Relaxed structures: P42/mnm Ti2N(210) on I4/mcm SrS2(112)

3 cells of Ti2N(210) on 2 of SrS2(112), with [001] along [1-10]; the film is strained by +4.5% and −4.9% in the plane and −0.6% along its normal. The learned potential PET-MAD placed the film on the substrate, for up to three pairs of terminations. DFT then relaxed up to 6 Å on each side of the interface, with the rest of the substrate held and the rest of the film rigid, and the same atoms of each slab alone.

The interface (36 N, 56 S, 28 Sr and 72 Ti atoms), relaxed in r2SCAN+rVV10:
192
Lattice="0 8.6307 0 -11.5234 0 0 0 0 46.08" pbc="T T F"
S -6.879 6.473 6.728
S -1.118 6.473 6.728
S -7.822 1.102 7.451
S -2.06 1.102 7.451
S -7.817 3.219 7.451
S -2.055 3.219 7.451
Sr -10.738 4.351 7.545
Sr -4.976 4.351 7.545
Sr -10.742 8.599 7.546
Sr -4.98 8.599 7.546
S -8.483 6.478 8.092
S -2.721 6.478 8.092
S -10.265 2.158 9.623
S -4.503 2.158 9.623
Sr -8.138 0.006 10.307
Sr -2.377 0.006 10.307
Sr -8.141 4.313 10.306
Sr -2.379 4.313 10.306
S -11.011 5.419 10.331
S -5.25 5.419 10.331
S -11.007 7.526 10.33
S -5.245 7.526 10.33
S -6.073 2.159 11.037
S -0.312 2.159 11.037
S -7.715 6.473 12.484
S -1.953 6.473 12.484
Sr -11.383 0 13.181
Sr -5.621 0 13.181
S -8.502 1.106 13.181
S -2.74 1.106 13.181
S -8.502 3.209 13.181
S -2.74 3.209 13.181
Sr -11.383 4.315 13.181
Sr -5.621 4.315 13.181
S -9.29 6.473 13.878
S -3.528 6.473 13.878
S -10.947 2.158 15.344
S -5.185 2.158 15.344
Sr -8.854 0 16.04
Sr -3.092 0 16.04
Sr -8.854 4.315 16.04
Sr -3.092 4.315 16.04
S -5.973 5.422 16.04
S -0.211 5.422 16.04
S -5.973 7.524 16.04
S -0.211 7.524 16.04
S -6.76 2.158 16.737
S -0.998 2.158 16.737
S -8.417 6.473 18.203
S -2.656 6.473 18.203
Sr -6.324 0 18.9
Sr -0.562 0 18.9
S -9.205 1.106 18.9
S -3.443 1.106 18.9
S -9.205 3.209 18.9
S -3.443 3.209 18.9
Sr -6.324 4.315 18.9
Sr -0.562 4.315 18.9
S -9.992 6.473 19.596
S -4.231 6.473 19.596
S -0.299 2.186 20.907
S -5.88 2.371 21.634
Sr -9.538 4.308 21.602
Sr -9.705 0.126 21.676
Sr -3.729 4.323 21.688
S -6.782 5.508 21.745
S -0.962 7.566 21.738
Sr -3.911 0.178 21.761
S -0.837 5.447 21.761
S -6.894 7.652 21.851
S -1.757 2.185 22.425
S -9.178 2.256 23.36
S -3.827 6.544 23.579
Sr -6.681 3.827 24.289
Sr -1.106 6.492 24.525
Sr -7.569 8.397 24.806
Sr -0.262 2.128 24.965
S -5.104 6.582 25.219
S -10.389 8.2 25.444
S -3.155 3.679 25.737
S -8.339 5.535 25.979
S -2.436 8.583 26.069
S -8.285 2.247 26.165
S -0.209 5.153 26.93
Ti -4.457 5.214 27.236
Ti -4.394 2.339 27.345
Ti -4.5 8.055 27.259
Ti -9.581 3.875 27.44
Ti -9.731 0.892 27.505
Ti -9.819 6.746 27.454
N -5.792 0.88 27.662
N -5.787 3.79 27.695
N -5.842 6.677 27.794
Ti -1.984 3.816 27.974
Ti -1.832 6.781 28.007
Ti -1.843 0.932 28.106
Ti -7.121 5.231 28.234
Ti -7.106 2.346 28.271
Ti -7.113 8.121 28.37
N -9.3 2.396 28.827
N -9.258 5.272 28.826
N -9.278 8.121 28.821
Ti -11.337 2.375 29.395
Ti -11.331 5.265 29.414
Ti -11.319 8.147 29.504
Ti -4.943 0.928 29.669
Ti -4.947 3.801 29.661
Ti -4.962 6.681 29.684
N -1.168 3.824 29.904
N -1.181 6.687 29.947
N -1.156 0.957 30.002
Ti -8.872 0.948 30.183
Ti -8.884 3.814 30.175
Ti -8.873 6.692 30.175
Ti -2.527 2.394 30.462
Ti -2.524 5.248 30.469
Ti -2.518 8.137 30.472
N -4.606 2.372 31.031
N -4.599 5.246 31.035
N -4.59 8.127 31.034
Ti -6.689 2.378 31.537
Ti -6.682 5.255 31.544
Ti -6.681 8.129 31.545
Ti -0.271 3.824 31.826
Ti -0.298 6.692 31.849
Ti -0.286 0.944 31.86
N -8.025 0.94 32.105
N -8.027 3.82 32.103
N -8.026 6.696 32.103
Ti -4.236 0.938 32.399
Ti -4.237 3.812 32.393
Ti -4.233 6.69 32.397
Ti -9.339 2.383 32.711
Ti -9.339 5.26 32.711
Ti -9.339 8.137 32.711
N -11.435 2.379 33.213
N -11.435 5.256 33.213
N -11.435 8.133 33.213
Ti -2.007 2.373 33.716
Ti -2.007 5.25 33.716
Ti -2.007 8.127 33.716
Ti -7.144 0.94 34.019
Ti -7.144 3.817 34.019
Ti -7.144 6.694 34.019
N -3.37 0.94 34.309
N -3.37 3.817 34.309
N -3.37 6.694 34.309
Ti -11.043 0.939 34.577
Ti -11.043 3.816 34.577
Ti -11.043 6.693 34.577
Ti -4.692 2.377 34.864
Ti -4.692 5.254 34.864
Ti -4.692 8.131 34.864
N -6.764 2.378 35.361
N -6.764 5.255 35.361
N -6.764 8.132 35.361
Ti -8.833 2.377 35.948
Ti -8.833 5.255 35.948
Ti -8.833 8.131 35.948
Ti -2.527 0.939 36.223
Ti -2.527 3.815 36.223
Ti -2.527 6.692 36.223
N -10.177 0.939 36.515
N -10.177 3.816 36.515
N -10.177 6.693 36.515
Ti -6.337 0.939 36.705
Ti -6.337 3.815 36.705
Ti -6.337 6.692 36.705
Ti -0.054 2.375 36.945
Ti -0.054 5.252 36.945
Ti -0.054 8.129 36.945
N -2.092 2.378 37.61
N -2.092 5.255 37.61
N -2.092 8.132 37.61
Ti -4.21 2.378 38.15
Ti -4.21 5.255 38.15
Ti -4.21 8.132 38.15
Ti -9.537 0.935 38.596
Ti -9.537 3.812 38.596
Ti -9.537 6.689 38.596
N -5.566 0.939 38.725
N -5.566 3.816 38.725
N -5.566 6.693 38.725
Ti -1.615 0.939 38.859
Ti -1.615 3.816 38.859
Ti -1.615 6.693 38.859
Ti -6.924 2.376 38.98
Ti -6.924 5.253 38.98
Ti -6.924 8.13 38.98
N -8.768 2.372 39.515
N -8.768 5.248 39.515
N -8.768 8.125 39.515

The strained slab of P42/mnm Ti2N(210) alone (36 N and 72 Ti atoms), relaxed in r2SCAN+rVV10:
108
Lattice="0 8.6307 0 -11.5234 0 0 0 0 25.6" pbc="T T F"
Ti -4.274 2.434 6.824
Ti -4.274 5.311 6.824
Ti -4.274 8.188 6.824
Ti -9.688 0.996 6.888
Ti -9.688 3.873 6.888
Ti -9.688 6.75 6.888
N -5.682 0.996 6.951
N -5.682 3.872 6.951
N -5.682 6.749 6.951
Ti -1.633 0.995 7.262
Ti -1.633 3.872 7.262
Ti -1.632 6.749 7.262
Ti -7.057 2.434 7.43
Ti -7.057 5.311 7.43
Ti -7.057 8.188 7.43
N -9.185 2.435 8.118
N -9.185 5.311 8.118
N -9.185 8.188 8.118
Ti -11.264 2.434 8.784
Ti -11.263 5.311 8.784
Ti -11.264 8.188 8.783
Ti -5.084 0.995 9.027
Ti -5.084 3.872 9.027
Ti -5.084 6.749 9.027
N -1.151 0.995 9.246
N -1.151 3.872 9.246
N -1.151 6.749 9.246
Ti -8.741 0.996 9.476
Ti -8.741 3.873 9.476
Ti -8.741 6.75 9.476
Ti -2.535 2.434 9.664
Ti -2.535 5.311 9.664
Ti -2.535 8.188 9.664
N -4.593 2.433 10.367
N -4.593 5.31 10.367
N -4.593 8.187 10.367
Ti -6.647 2.435 10.938
Ti -6.647 5.311 10.938
Ti -6.647 8.188 10.938
Ti -0.347 0.995 11.173
Ti -0.347 3.872 11.173
Ti -0.347 6.749 11.173
N -8.026 0.997 11.444
N -8.026 3.874 11.444
N -8.026 6.751 11.444
Ti -4.189 0.995 11.707
Ti -4.189 3.872 11.707
Ti -4.189 6.748 11.707
Ti -9.337 2.438 12.033
Ti -9.337 5.314 12.033
Ti -9.337 8.191 12.033
N -11.432 2.434 12.535
N -11.432 5.311 12.535
N -11.432 8.188 12.535
Ti -2.005 2.428 13.038
Ti -2.005 5.305 13.038
Ti -2.005 8.182 13.038
Ti -7.142 0.995 13.341
Ti -7.142 3.872 13.341
Ti -7.142 6.749 13.341
N -3.368 0.995 13.631
N -3.368 3.872 13.631
N -3.368 6.749 13.631
Ti -11.04 0.994 13.899
Ti -11.04 3.871 13.899
Ti -11.04 6.748 13.899
Ti -4.69 2.432 14.187
Ti -4.69 5.309 14.187
Ti -4.69 8.186 14.187
N -6.762 2.433 14.684
N -6.762 5.31 14.684
N -6.762 8.187 14.684
Ti -8.831 2.432 15.27
Ti -8.831 5.309 15.27
Ti -8.831 8.186 15.27
Ti -2.524 0.993 15.545
Ti -2.524 3.87 15.545
Ti -2.524 6.747 15.545
N -10.175 0.994 15.837
N -10.175 3.87 15.837
N -10.175 6.747 15.837
Ti -6.334 0.993 16.027
Ti -6.334 3.87 16.027
Ti -6.334 6.747 16.027
Ti -0.051 2.43 16.267
Ti -0.051 5.307 16.267
Ti -0.051 8.184 16.267
N -2.089 2.433 16.932
N -2.089 5.31 16.932
N -2.089 8.187 16.932
Ti -4.208 2.433 17.472
Ti -4.208 5.309 17.472
Ti -4.208 8.186 17.472
Ti -9.535 0.99 17.918
Ti -9.535 3.866 17.918
Ti -9.535 6.743 17.918
N -5.564 0.994 18.047
N -5.564 3.87 18.047
N -5.564 6.747 18.047
Ti -1.612 0.994 18.182
Ti -1.612 3.871 18.182
Ti -1.612 6.748 18.182
Ti -6.922 2.431 18.302
Ti -6.922 5.308 18.302
Ti -6.922 8.184 18.302
N -8.766 2.426 18.837
N -8.766 5.303 18.837
N -8.766 8.18 18.837

The interface (36 N, 56 S, 28 Sr and 72 Ti atoms), relaxed in r2SCAN+rVV10:
192
Lattice="0 8.6307 0 -11.5234 0 0 0 0 46.08" pbc="T T F"
S -6.879 6.473 7.059
S -1.118 6.473 7.059
S -7.822 1.102 7.782
S -2.06 1.102 7.782
S -7.817 3.219 7.782
S -2.055 3.219 7.782
Sr -10.738 4.351 7.876
Sr -4.976 4.351 7.876
Sr -10.742 8.599 7.878
Sr -4.98 8.599 7.878
S -8.483 6.478 8.424
S -2.721 6.478 8.424
S -10.265 2.158 9.955
S -4.503 2.158 9.955
Sr -8.138 0.006 10.639
Sr -2.377 0.006 10.639
Sr -8.141 4.313 10.638
Sr -2.379 4.313 10.638
S -11.011 5.419 10.662
S -5.25 5.419 10.662
S -11.007 7.526 10.662
S -5.245 7.526 10.662
S -6.073 2.159 11.368
S -0.312 2.159 11.368
S -7.715 6.473 12.816
S -1.953 6.473 12.816
Sr -11.383 0 13.513
Sr -5.621 0 13.513
S -8.502 1.106 13.513
S -2.74 1.106 13.513
S -8.502 3.209 13.513
S -2.74 3.209 13.513
Sr -11.383 4.315 13.513
Sr -5.621 4.315 13.513
S -9.29 6.473 14.209
S -3.528 6.473 14.209
S -10.947 2.158 15.675
S -5.185 2.158 15.675
Sr -8.854 0 16.372
Sr -3.092 0 16.372
Sr -8.854 4.315 16.372
Sr -3.092 4.315 16.372
S -5.973 5.422 16.372
S -0.211 5.422 16.372
S -5.973 7.524 16.372
S -0.211 7.524 16.372
S -6.76 2.158 17.069
S -0.998 2.158 17.069
S -8.417 6.473 18.535
S -2.656 6.473 18.535
Sr -6.324 0 19.232
Sr -0.562 0 19.232
S -9.205 1.106 19.232
S -3.443 1.106 19.232
S -9.205 3.209 19.232
S -3.443 3.209 19.232
Sr -6.324 4.315 19.232
Sr -0.562 4.315 19.232
S -9.992 6.473 19.928
S -4.231 6.473 19.928
S -5.909 2.156 21.438
S -0.2 2.164 21.37
S -6.574 5.373 21.993
Sr -3.751 0.107 22.116
Sr -9.59 4.138 22.097
Sr -3.841 4.396 22.094
S -1.037 5.526 22.057
S -6.504 7.487 22.067
S -0.964 7.637 22.127
Sr -9.504 8.423 22.138
S -1.847 2.339 22.685
S -7.547 1.996 22.769
S -8.671 6.06 23.95
Sr -1.25 4.647 24.877
S -9.753 0.311 25.009
Sr -0.966 0.865 24.981
Sr -6.859 3.786 25.003
Sr -6.946 8.495 25.001
S -10.305 3.147 25.057
S -10.316 6.093 25.183
S -4.032 1.386 25.388
S -4.092 4.691 25.391
S -1.998 7.21 26.151
N -7.712 1.691 26.948
Ti -9.837 1.732 27.017
N -7.923 4.572 27.019
Ti -9.98 7.523 27.023
N -8.103 7.457 27.02
Ti -9.922 4.546 27.058
S -5.422 7.384 27.182
Ti -3.438 0.193 27.447
Ti -3.512 3.084 27.394
Ti -3.51 5.945 27.451
N -11.222 0.338 27.742
N -11.185 5.968 27.818
N -11.152 3.132 27.865
Ti -7.464 6.042 28.059
Ti -7.559 0.239 28.157
Ti -7.53 3.121 28.153
Ti -0.917 7.458 28.34
Ti -0.905 1.726 28.396
Ti -0.918 4.535 28.416
N -3.09 1.659 28.784
N -3.082 4.521 28.805
N -3.024 7.411 28.883
Ti -5.091 7.425 29.536
Ti -5.079 1.692 29.562
Ti -5.083 4.521 29.56
Ti -10.21 0.242 29.686
Ti -10.166 3.115 29.712
Ti -10.219 6.015 29.703
N -6.461 0.245 29.995
N -6.476 3.111 30.018
N -6.46 5.979 29.985
Ti -2.649 0.247 30.217
Ti -2.673 3.098 30.194
Ti -2.662 5.963 30.224
Ti -7.768 4.556 30.64
Ti -7.766 1.678 30.653
Ti -7.753 7.428 30.652
N -9.88 1.671 31.07
N -9.879 4.557 31.068
N -9.871 7.439 31.068
Ti -0.452 1.677 31.563
Ti -0.449 4.55 31.563
Ti -0.444 7.425 31.566
Ti -5.532 0.236 31.903
Ti -5.538 3.113 31.904
Ti -5.53 5.989 31.902
N -1.777 0.239 32.143
N -1.785 3.114 32.139
N -1.777 5.989 32.144
Ti -9.492 0.234 32.456
Ti -9.492 3.111 32.456
Ti -9.492 5.988 32.456
Ti -3.102 1.678 32.76
Ti -3.102 4.555 32.76
Ti -3.102 7.432 32.76
N -5.197 1.675 33.263
N -5.197 4.552 33.263
N -5.197 7.429 33.263
Ti -7.293 1.669 33.766
Ti -7.293 4.546 33.766
Ti -7.293 7.423 33.766
Ti -0.907 0.236 34.068
Ti -0.907 3.113 34.068
Ti -0.907 5.989 34.068
N -8.619 0.232 34.357
N -8.619 3.109 34.357
N -8.619 5.986 34.357
Ti -4.795 0.235 34.621
Ti -4.795 3.112 34.621
Ti -4.795 5.989 34.621
Ti -9.963 1.671 34.911
Ti -9.963 4.548 34.911
Ti -9.963 7.424 34.911
N -0.512 1.673 35.408
N -0.512 4.55 35.408
N -0.512 7.427 35.408
Ti -2.567 1.672 36.025
Ti -2.567 4.549 36.025
Ti -2.567 7.426 36.025
Ti -7.804 0.233 36.288
Ti -7.804 3.109 36.288
Ti -7.804 5.986 36.288
N -3.933 0.234 36.524
N -3.933 3.111 36.524
N -3.933 5.988 36.524
Ti -0.083 0.233 36.76
Ti -0.083 3.11 36.76
Ti -0.083 5.987 36.76
Ti -5.317 1.67 37.011
Ti -5.317 4.547 37.011
Ti -5.317 7.424 37.011
N -7.362 1.672 37.679
N -7.362 4.549 37.679
N -7.362 7.426 37.679
Ti -9.502 1.671 38.211
Ti -9.502 4.548 38.211
Ti -9.502 7.424 38.211
Ti -3.248 0.233 38.498
Ti -3.248 3.11 38.498
Ti -3.248 5.987 38.498
N -10.856 0.231 38.777
N -10.856 3.108 38.777
N -10.856 5.985 38.777
Ti -6.884 0.233 38.926
Ti -6.884 3.11 38.926
Ti -6.884 5.987 38.926
Ti -0.722 1.669 39.031
Ti -0.722 4.545 39.031
Ti -0.722 7.422 39.031

The strained slab of P42/mnm Ti2N(210) alone (36 N and 72 Ti atoms), relaxed in r2SCAN+rVV10:
108
Lattice="0 8.6307 0 -11.5234 0 0 0 0 25.6" pbc="T T F"
N -7.664 1.64 6.916
N -7.664 4.517 6.916
N -7.664 7.394 6.915
Ti -9.538 1.639 7.326
Ti -9.538 4.516 7.326
Ti -9.538 7.393 7.326
Ti -3.449 0.202 7.444
Ti -3.449 3.078 7.444
Ti -3.449 5.955 7.444
N -10.946 0.201 7.475
N -10.946 3.078 7.475
N -10.946 5.955 7.475
Ti -6.723 0.201 7.652
Ti -6.723 3.078 7.652
Ti -6.723 5.955 7.652
Ti -0.803 1.639 7.956
Ti -0.803 4.516 7.956
Ti -0.803 7.393 7.956
N -2.905 1.64 8.668
N -2.905 4.517 8.668
N -2.905 7.394 8.668
Ti -4.944 1.64 9.392
Ti -4.944 4.517 9.392
Ti -4.944 7.394 9.392
Ti -10.355 0.201 9.573
Ti -10.355 3.077 9.573
Ti -10.355 5.954 9.573
N -6.389 0.201 9.731
N -6.389 3.078 9.731
N -6.389 5.955 9.731
Ti -2.446 0.202 10.021
Ti -2.445 3.079 10.021
Ti -2.446 5.956 10.021
Ti -7.763 1.639 10.24
Ti -7.763 4.516 10.24
Ti -7.763 7.393 10.24
N -9.85 1.638 10.904
N -9.85 4.515 10.905
N -9.85 7.392 10.905
Ti -0.367 1.64 11.477
Ti -0.367 4.517 11.477
Ti -0.367 7.394 11.477
Ti -5.578 0.201 11.709
Ti -5.579 3.078 11.709
Ti -5.579 5.955 11.709
N -1.741 0.203 11.986
N -1.741 3.08 11.986
N -1.741 5.957 11.986
Ti -9.45 0.199 12.261
Ti -9.45 3.076 12.261
Ti -9.45 5.953 12.261
Ti -3.059 1.643 12.565
Ti -3.059 4.52 12.565
Ti -3.059 7.397 12.565
N -5.155 1.64 13.068
N -5.155 4.517 13.068
N -5.155 7.394 13.068
Ti -7.251 1.634 13.571
Ti -7.251 4.511 13.571
Ti -7.251 7.388 13.571
Ti -0.865 0.201 13.873
Ti -0.865 3.078 13.873
Ti -0.865 5.954 13.873
N -8.576 0.197 14.162
N -8.576 3.074 14.162
N -8.576 5.951 14.162
Ti -4.753 0.2 14.426
Ti -4.753 3.077 14.426
Ti -4.753 5.954 14.426
Ti -9.921 1.635 14.716
Ti -9.921 4.512 14.716
Ti -9.921 7.389 14.716
N -0.47 1.638 15.213
N -0.47 4.515 15.213
N -0.47 7.392 15.213
Ti -2.525 1.637 15.83
Ti -2.525 4.514 15.83
Ti -2.525 7.391 15.83
Ti -7.762 0.197 16.093
Ti -7.762 3.074 16.093
Ti -7.762 5.951 16.093
N -3.89 0.199 16.329
N -3.89 3.076 16.329
N -3.89 5.953 16.329
Ti -0.041 0.198 16.564
Ti -0.041 3.075 16.564
Ti -0.041 5.952 16.564
Ti -5.275 1.635 16.816
Ti -5.275 4.512 16.816
Ti -5.275 7.389 16.816
N -7.32 1.637 17.484
N -7.32 4.514 17.484
N -7.32 7.391 17.484
Ti -9.46 1.635 18.016
Ti -9.46 4.512 18.016
Ti -9.46 7.389 18.016
Ti -3.205 0.198 18.303
Ti -3.205 3.075 18.303
Ti -3.205 5.952 18.303
N -10.813 0.196 18.582
N -10.813 3.073 18.582
N -10.813 5.95 18.582
Ti -6.842 0.198 18.731
Ti -6.842 3.075 18.731
Ti -6.842 5.952 18.731
Ti -0.68 1.633 18.836
Ti -0.68 4.51 18.836
Ti -0.68 7.387 18.836
